Relaxed crystal structures

Bi2CoO5 (C2/m), relaxed in r2SCAN+U+rVV10:
{"group": "C2/m", "cell": {"a": 9.903, "b": 3.999, "c": 5.374, "beta": 108.78}, "sites": [["Bi", "4i", 0.3374, 0, 0.2984], ["Co", "2a", 0, 0, 0], ["O", "2b", 0, 0.5, 0], ["O", "4i", 0.1255, 0, 0.3456], ["O", "4i", 0.1664, 0, 0.8992]]}

Bi2CoO5 (P1), relaxed in r2SCAN+U+rVV10:
{"group": "P1", "cell": {"a": 4.944, "b": 5.69, "c": 15.03, "alpha": 93.73, "beta": 83.95, "gamma": 89.99}, "sites": [["Co", "1a", 0.983, 0.03, 0], ["Co", "1a", 0.993, 0.5282, -0.0082], ["Co", "1a", 0.4871, 0.2788, -0.0041], ["Co", "1a", 0.4876, 0.7794, -0.0043], ["O", "1a", 0.623, 0.0384, 0.0628], ["O", "1a", 0.6433, 0.5376, 0.059], ["O", "1a", 0.1326, 0.2962, 0.0603], ["O", "1a", 0.1355, 0.7885, 0.0603], ["O", "1a", 0.3308, 0.0201, 0.9301], ["O", "1a", 0.3562, 0.52, 0.9267], ["O", "1a", 0.8434, 0.2622, 0.9274], ["O", "1a", 0.8426, 0.767, 0.9271], ["Bi", "1a", 0.333, 0.0777, 0.1997], ["Bi", "1a", 0.8322, 0.5783, 0.1999], ["O", "1a", 0.4671, 0.76, 0.2477], ["O", "1a", 0.6656, 0.2606, 0.2481], ["O", "1a", -0.0486, 0.5625, 0.343], ["O", "1a", 1.121, 0.0625, 0.3431], ["Bi", "1a", 0.2408, 0.7564, 0.4097], ["Bi", "1a", 0.7886, 0.2563, 0.4096], ["O", "1a", 0.3666, 0.0241, 0.5768], ["O", "1a", 0.5556, 0.5241, 0.5771], ["O", "1a", -0.1131, 0.912, 0.4925], ["O", "1a", 1.0893, 0.4121, 0.4925], ["Bi", "1a", 0.7003, 0.8546, 0.6168], ["Bi", "1a", 0.1962, 0.3545, 0.6168], ["O", "1a", -0.1407, 0.1654, 0.6782], ["O", "1a", -0.0018, 0.6657, 0.678], ["O", "1a", 0.2972, 0.3177, 0.7522], ["O", "1a", 0.5125, 0.8179, 0.7526], ["Bi", "1a", 0.1217, 0.9854, 0.8037], ["Bi", "1a", 0.6531, 0.4861, 0.8032]]}

Bi2CoO5 (P1), no spin, relaxed in r2SCAN+U+rVV10:
{"group": "P1", "cell": {"a": 4.991, "b": 5.654, "c": 14.863, "alpha": 99.05, "beta": 83.77, "gamma": 89.99}, "sites": [["Co", "1a", 0.983, 0.03, 0], ["Co", "1a", 0.9938, 0.5262, -0.0089], ["Co", "1a", 0.4886, 0.2769, -0.0046], ["Co", "1a", 0.4882, 0.7765, -0.0044], ["O", "1a", 0.6196, 0.0529, 0.066], ["O", "1a", 0.6472, 0.5527, 0.0621], ["O", "1a", 0.1331, 0.3121, 0.0651], ["O", "1a", 0.1347, 0.8064, 0.0653], ["O", "1a", 0.3302, -0.0004, 0.931], ["O", "1a", 0.3549, 0.4966, 0.9267], ["O", "1a", 0.8418, 0.2477, 0.9293], ["O", "1a", 0.842, 0.7558, 0.9294], ["Bi", "1a", 0.324, 0.1197, 0.193], ["Bi", "1a", 0.8512, 0.6202, 0.1925], ["O", "1a", 0.4601, 0.7966, 0.2431], ["O", "1a", 0.6798, 0.2972, 0.2435], ["O", "1a", 0.1136, 0.4683, 0.3198], ["O", "1a", 0.9762, -0.032, 0.3201], ["Bi", "1a", 0.2744, 0.7937, 0.3824], ["Bi", "1a", 0.7758, 0.2939, 0.3825], ["O", "1a", 0.4116, 0.1395, 0.4188], ["O", "1a", 0.6143, 0.6394, 0.4192], ["O", "1a", 0.1016, 0.7778, 0.5119], ["O", "1a", 0.8642, 0.2784, 0.5122], ["Bi", "1a", 0.7273, 0.9421, 0.5936], ["Bi", "1a", 0.1874, 0.4422, 0.5934], ["O", "1a", -0.0041, 0.1733, 0.668], ["O", "1a", -0.1276, 0.6746, 0.6683], ["O", "1a", 0.5004, 0.1091, 0.7406], ["O", "1a", 0.3207, 0.6096, 0.7398], ["Bi", "1a", 0.1328, 0.9569, 0.7892], ["Bi", "1a", 0.6528, 0.4565, 0.7896]]}

Bi2CoO5 (Pmc21), relaxed in r2SCAN+U+rVV10:
{"group": "Pmc2_1", "cell": {"a": 6.053, "b": 8.623, "c": 8.09}, "sites": [["Co", "4c", 0.2537, 0.2535, 0], ["O", "2a", 0, 0.3626, 0.0974], ["O", "2a", 0, 0.1426, 0.892], ["O", "2b", 0.5, 0.3312, 0.131], ["O", "2b", 0.5, 0.1665, 0.8771], ["O", "4c", 0.2476, 0.0884, 0.1566], ["O", "4c", 0.2634, 0.4211, 0.8502], ["O", "4c", 0.23, 0.7792, 0.0333], ["Bi", "2a", 0, 0.9217, 0.1425], ["Bi", "2a", 0, 0.59, 0.8643], ["Bi", "2b", 0.5, 0.9104, 0.8568], ["Bi", "2b", 0.5, 0.5943, 0.1551]]}

Bi2CoO5 (Cmc21), relaxed in r2SCAN+U+rVV10:
{"group": "Cmc2_1", "cell": {"a": 15.442, "b": 5.508, "c": 5.398}, "sites": [["Bi", "8b", 0.1672, 0.2193, 0.25], ["Co", "4a", 0, 0.6856, 0.2304], ["O", "8b", 0.0974, 0.837, 0.1617], ["O", "8b", 0.2499, 0.4863, 0.4775], ["O", "4a", 0, 0.4104, 0.0479]]}

Bi2CoO5 (P-1), relaxed in r2SCAN+U+rVV10:
{"group": "P-1", "cell": {"a": 5.059, "b": 5.741, "c": 14.326, "alpha": 89.85, "beta": 95.32, "gamma": 89.99}, "sites": [["Co", "1a", 0, 0, 0], ["Co", "1c", 0, 0.5, 0], ["Co", "2i", 0.4982, 0.25, 0.0041], ["O", "2i", 0.1717, 0.2463, 0.0702], ["O", "2i", 0.1952, 0.7488, 0.067], ["O", "2i", 0.6863, 0.5046, 0.068], ["O", "2i", 0.6864, 0.9989, 0.0686], ["Bi", "2i", 0.9562, 0.265, 0.2029], ["Bi", "2i", 0.4816, 0.7641, 0.2068], ["O", "2i", 0.1595, 0.9521, 0.2649], ["O", "2i", 0.3161, 0.4372, 0.2522], ["O", "2i", 0.8125, 0.5586, 0.3308], ["O", "2i", 0.6971, 0.034, 0.3222], ["Bi", "2i", 0.9979, 0.8471, 0.3966], ["Bi", "2i", 0.5015, 0.3334, 0.3957], ["O", "2i", 0.1139, 0.1798, 0.4621], ["O", "2i", 0.3534, 0.6969, 0.4367]]}

Bi2CoO5 (P1), relaxed in r2SCAN+U+rVV10:
{"group": "P1", "cell": {"a": 4.99, "b": 5.641, "c": 29.504, "alpha": 86.77, "beta": 89.99, "gamma": 89.99}, "sites": [["Bi", "1a", 0, 0, 0], ["Bi", "1a", 0.0003, 0.0985, 0.2027], ["Bi", "1a", 0.2934, 0.0965, 0.6053], ["Bi", "1a", 0.3082, 0.5007, 0.7014], ["Bi", "1a", 0.3313, 0.591, 0.5025], ["Bi", "1a", 0.4965, 0.5986, 0.2027], ["Bi", "1a", 0.4972, 0.4999, 1], ["Bi", "1a", 0.5132, 0.9311, 0.9038], ["Bi", "1a", 0.5146, 0.169, 0.2989], ["Bi", "1a", 0.5174, 0.0474, 0.1013], ["Bi", "1a", 0.8154, 0.0902, 0.5025], ["Bi", "1a", 0.8398, 0.001, 0.7013], ["Bi", "1a", 0.8526, 0.5963, 0.6053], ["Bi", "1a", 0.9795, 0.5474, 0.1013], ["Bi", "1a", 0.9796, 0.6681, 0.2993], ["Bi", "1a", 0.982, 0.432, 0.9035], ["Co", "1a", 0.41, 0.2035, 0.8079], ["Co", "1a", 0.4096, 0.3962, 0.3942], ["Co", "1a", 0.4101, 0.7024, 0.8079], ["Co", "1a", 0.4096, 0.8951, 0.3942], ["Co", "1a", 0.9055, 0.4546, 0.8058], ["Co", "1a", 0.9065, 0.6438, 0.3965], ["Co", "1a", 0.9126, 0.9536, 0.81], ["Co", "1a", 0.9135, 0.1447, 0.3922], ["O", "1a", 0.018, 0.2853, 0.6488], ["O", "1a", 0.0777, 0.2099, 0.7758], ["O", "1a", 0.0778, 0.38, 0.4262], ["O", "1a", 0.0775, 0.718, 0.7758], ["O", "1a", 0.0785, 0.8879, 0.4262], ["O", "1a", 0.1273, 0.7857, 0.6489], ["O", "1a", 0.1441, 0.0161, 0.27], ["O", "1a", 0.1461, 0.0855, 0.9321], ["O", "1a", 0.1695, 0.3034, 0.0265], ["O", "1a", 0.1705, 0.7964, 0.176], ["O", "1a", 0.2268, 0.4829, 0.5733], ["O", "1a", 0.2298, 0.4411, 0.8418], ["O", "1a", 0.2302, 0.6575, 0.3601], ["O", "1a", 0.255, 0.1595, 0.3583], ["O", "1a", 0.2552, 0.9393, 0.8437], ["O", "1a", 0.3264, 0.2965, 0.1761], ["O", "1a", 0.3281, 0.8035, 0.0264], ["O", "1a", 0.3518, 0.5851, 0.9319], ["O", "1a", 0.3532, 0.5163, 0.2703], ["O", "1a", 0.4432, 0.9334, 0.5211], ["O", "1a", 0.4924, 0.1856, 0.6779], ["O", "1a", 0.5688, 0.4617, 0.7747], ["O", "1a", 0.5694, 0.6375, 0.4272], ["O", "1a", 0.5862, 0.1368, 0.4252], ["O", "1a", 0.5865, 0.9622, 0.7767], ["O", "1a", 0.6525, 0.686, 0.6776], ["O", "1a", 0.6566, 0.6985, 0.1386], ["O", "1a", 0.6581, 0.395, 0.0641], ["O", "1a", 0.6729, 0.8984, 0.2301], ["O", "1a", 0.6736, 0.2007, 0.9721], ["O", "1a", 0.7022, 0.4328, 0.5211], ["O", "1a", 0.7404, 0.4034, 0.3581], ["O", "1a", 0.7403, 0.6943, 0.8436], ["O", "1a", 0.7432, 0.1983, 0.8435], ["O", "1a", 0.7443, 0.9005, 0.3582], ["O", "1a", 0.8239, 0.3985, 0.23], ["O", "1a", 0.8241, 0.7004, 0.9722], ["O", "1a", 0.8392, 0.8952, 0.0641], ["O", "1a", 0.8404, 0.1984, 0.1386], ["O", "1a", 0.9205, 0.9833, 0.5732]]}

Bi2CoO5 (P21), relaxed in r2SCAN+U+rVV10:
{"group": "P2_1", "cell": {"a": 4.997, "b": 5.638, "c": 29.372, "beta": 93.45}, "sites": [["O", "2a", 0.1532, 0.7175, 0.0249], ["O", "2a", 0.3654, 0.2164, 0.0255], ["Bi", "2a", 0.0169, 0.0502, 0.0501], ["Bi", "2a", 0.5174, 0.5494, 0.05], ["O", "2a", 0.2716, 0.0363, 0.1177], ["O", "2a", 0.297, 0.5348, 0.1156], ["O", "2a", 0.7833, 0.2863, 0.1169], ["O", "2a", 0.7836, 0.7934, 0.1169], ["Co", "2a", 0.9597, 0.0385, 0.1527], ["Co", "2a", 0.9661, 0.5384, 0.1483], ["Co", "2a", 0.4644, 0.2871, 0.1504], ["Co", "2a", 0.4641, 0.7868, 0.1506], ["O", "2a", 0.6306, 0.0345, 0.185], ["O", "2a", 0.6557, 0.5357, 0.1831], ["O", "2a", 0.1434, 0.2938, 0.1843], ["O", "2a", 0.1443, 0.7869, 0.1844], ["Bi", "2a", 0.4, 0.0514, 0.2508], ["Bi", "2a", 0.9268, 0.5521, 0.2507], ["O", "2a", 0.5595, 0.7051, 0.2738], ["O", "2a", 0.781, 0.2055, 0.274], ["O", "2a", 0.2483, 0.3471, 0.3104], ["O", "2a", 0.1174, 0.8463, 0.3106], ["Bi", "2a", 0.4424, 0.6443, 0.3439], ["Bi", "2a", 0.9477, 0.1443, 0.344], ["O", "2a", 0.5937, 0.9809, 0.3591], ["O", "2a", 0.8066, 0.4805, 0.3593], ["O", "2a", 0.3275, 0.5644, 0.4067], ["O", "2a", 0.1066, 0.0644, 0.4067], ["Bi", "2a", 0.4662, 0.2117, 0.4507], ["Bi", "2a", -0.0009, 0.7116, 0.4507], ["O", "2a", 0.3284, 0.8903, 0.484], ["O", "2a", 0.1603, 0.3902, 0.484]]}

Bi2CoO5 (P1), relaxed in r2SCAN+U+rVV10:
{"group": "P1", "cell": {"a": 4.993, "b": 5.655, "c": 14.862, "alpha": 99.05, "beta": 83.75, "gamma": 90}, "sites": [["Co", "1a", 0.983, 0.03, 0], ["Co", "1a", 0.9939, 0.5262, -0.0089], ["Co", "1a", 0.4887, 0.2768, -0.0047], ["Co", "1a", 0.4883, 0.7765, -0.0045], ["O", "1a", 0.6195, 0.0529, 0.0659], ["O", "1a", 0.6475, 0.5526, 0.0622], ["O", "1a", 0.1329, 0.3122, 0.0652], ["O", "1a", 0.1344, 0.8064, 0.0654], ["O", "1a", 0.33, -0.0004, 0.9308], ["O", "1a", 0.355, 0.4966, 0.9267], ["O", "1a", 0.8422, 0.2477, 0.9293], ["O", "1a", 0.8424, 0.7557, 0.9294], ["Bi", "1a", 0.3242, 0.1197, 0.1932], ["Bi", "1a", 0.8515, 0.62, 0.1925], ["O", "1a", 0.4603, 0.7964, 0.2431], ["O", "1a", 0.6801, 0.2969, 0.2435], ["O", "1a", 0.114, 0.468, 0.3198], ["O", "1a", 0.9767, -0.0321, 0.3201], ["Bi", "1a", 0.2747, 0.7935, 0.3823], ["Bi", "1a", 0.776, 0.2937, 0.3825], ["O", "1a", 0.412, 0.1391, 0.4188], ["O", "1a", 0.6145, 0.6392, 0.4192], ["O", "1a", 0.1017, 0.7775, 0.5119], ["O", "1a", 0.8643, 0.2782, 0.5122], ["Bi", "1a", 0.7275, 0.9419, 0.5936], ["Bi", "1a", 0.1874, 0.442, 0.5934], ["O", "1a", -0.0042, 0.1732, 0.668], ["O", "1a", -0.1277, 0.6742, 0.6683], ["O", "1a", 0.5005, 0.109, 0.7406], ["O", "1a", 0.3208, 0.6094, 0.7398], ["Bi", "1a", 0.133, 0.9568, 0.7892], ["Bi", "1a", 0.653, 0.4564, 0.7894]]}

Bi2AlO5 (P1), no spin, relaxed in r2SCAN+U+rVV10:
{"group": "P1", "cell": {"a": 4.992, "b": 5.657, "c": 14.942, "alpha": 98.97, "beta": 83.94, "gamma": 89.98}, "sites": [["Al", "1a", 0.983, 0.03, 0], ["Al", "1a", 0.9987, 0.5231, -0.0151], ["Al", "1a", 0.4912, 0.275, -0.0085], ["Al", "1a", 0.4899, 0.7754, -0.0069], ["O", "1a", 0.6168, 0.0531, 0.0641], ["O", "1a", 0.6452, 0.5518, 0.0627], ["O", "1a", 0.1343, 0.3099, 0.0627], ["O", "1a", 0.1356, 0.8074, 0.0635], ["O", "1a", 0.3339, -0.0013, 0.9282], ["O", "1a", 0.3564, 0.4988, 0.9275], ["O", "1a", 0.8436, 0.247, 0.9298], ["O", "1a", 0.843, 0.7553, 0.9306], ["Bi", "1a", 0.3214, 0.119, 0.1927], ["Bi", "1a", 0.8464, 0.6174, 0.1902], ["O", "1a", 0.4595, 0.7961, 0.2428], ["O", "1a", 0.6808, 0.2942, 0.2424], ["O", "1a", 0.1167, 0.4657, 0.3203], ["O", "1a", 0.9781, -0.0322, 0.3196], ["Bi", "1a", 0.2756, 0.7922, 0.381], ["Bi", "1a", 0.7772, 0.2925, 0.3807], ["O", "1a", 0.4161, 0.1361, 0.4187], ["O", "1a", 0.6145, 0.6368, 0.4184], ["O", "1a", 0.105, 0.7782, 0.5107], ["O", "1a", 0.8685, 0.2763, 0.5096], ["Bi", "1a", 0.7306, 0.9415, 0.5904], ["Bi", "1a", 0.1893, 0.441, 0.5897], ["O", "1a", -0.0058, 0.1766, 0.6659], ["O", "1a", -0.1288, 0.669, 0.6645], ["O", "1a", 0.5044, 0.1093, 0.7368], ["O", "1a", 0.3238, 0.6081, 0.7373], ["Bi", "1a", 0.1439, 0.9563, 0.7879], ["Bi", "1a", 0.6651, 0.4557, 0.782]]}

Bi2AlO5 (Pmc21), no spin, relaxed in r2SCAN+U+rVV10:
{"group": "Pmc2_1", "cell": {"a": 6.033, "b": 8.548, "c": 8.247}, "sites": [["Al", "4c", 0.255, 0.2567, 0], ["O", "2a", 0, 0.3687, 0.0899], ["O", "2a", 0, 0.1382, 0.8909], ["O", "2b", 0.5, 0.3346, 0.1297], ["O", "2b", 0.5, 0.1604, 0.8807], ["O", "4c", 0.2379, 0.096, 0.1578], ["O", "4c", 0.2604, 0.4176, 0.8466], ["O", "4c", 0.2317, 0.7838, 0.0348], ["Bi", "2a", 0, 0.9212, 0.1465], ["Bi", "2a", 0, 0.5916, 0.8555], ["Bi", "2b", 0.5, 0.9056, 0.8499], ["Bi", "2b", 0.5, 0.5963, 0.1558]]}

Bi2CoO5 (P21/c), relaxed in r2SCAN+U+rVV10:
{"group": "P2_1/c", "cell": {"a": 11.782, "b": 5.127, "c": 18.136, "beta": 130.64}, "sites": [["Bi", "4e", 0.0298, 0.2346, 0.3316], ["Bi", "4e", 0.2937, 0.2257, 0.2881], ["Bi", "4e", 0.3554, 0.7364, 0.951], ["Bi", "4e", 0.4197, 0.2441, 0.1479], ["Co", "4e", 0.0774, 0.2484, 0.0301], ["Co", "4e", 0.2328, 0.7437, 0.0874], ["O", "4e", 0.0679, 0.5777, 0.972], ["O", "4e", 0.0893, 0.5872, 0.5881], ["O", "4e", 0.1293, 0.0493, 0.7694], ["O", "4e", 0.1467, 0.5456, 0.8015], ["O", "4e", 0.2179, 0.0618, 0.0266], ["O", "4e", 0.2458, 0.0756, 0.6453], ["O", "4e", 0.3747, 0.6017, 0.0793], ["O", "4e", 0.3966, 0.1746, 0.4427], ["O", "4e", 0.4052, 0.596, 0.7103], ["O", "4e", 0.4253, 0.6127, 0.3618]]}
